Relaxed point defects in Cs2InLi3S4 (Ibam)

Each is one defect in a periodic cell, named by the atoms that it adds and removes. Nearby atoms may have rearranged, and its site needn't be the most stable one. Unless it was free, the lattice is the bulk crystal's, which may come from another functional.

One interstitial Li atom (Cs4In2Li7S8, net moment 1 μB), relaxed in r2SCAN with the lattice free:
21
Lattice="5.8253 -0.0003 -0.0004 -8.7378 -5.8093 7.1014 -0.0011 -0.6937 -14.7849" pbc="T T T"
S -1.482 -1.986 -12.406
Li -0.083 -3.537 -11.092
Li -2.943 -3.498 -11.039
S 1.406 -2.018 -9.733
S -1.494 -4.857 -9.524
Cs -1.46 -2.013 -7.591
Cs -4.373 -4.806 -7.332
S 1.419 -1.963 -5.4
S -1.506 -4.801 -5.191
Li 3.294 -0.8 -4.632
Li -5.876 -6.314 -3.911
In -2.964 -6.314 -3.911
Li -0.029 -3.321 -3.885
Li -2.995 -3.283 -3.832
S -1.475 -1.672 -2.552
S -4.394 -4.833 -2.517
Cs -1.49 -4.652 -0.275
Cs 1.423 -1.474 0.136
S -4.387 -4.453 2.414
In -8.323 -5.967 3.482
Li -5.444 -5.326 4.493
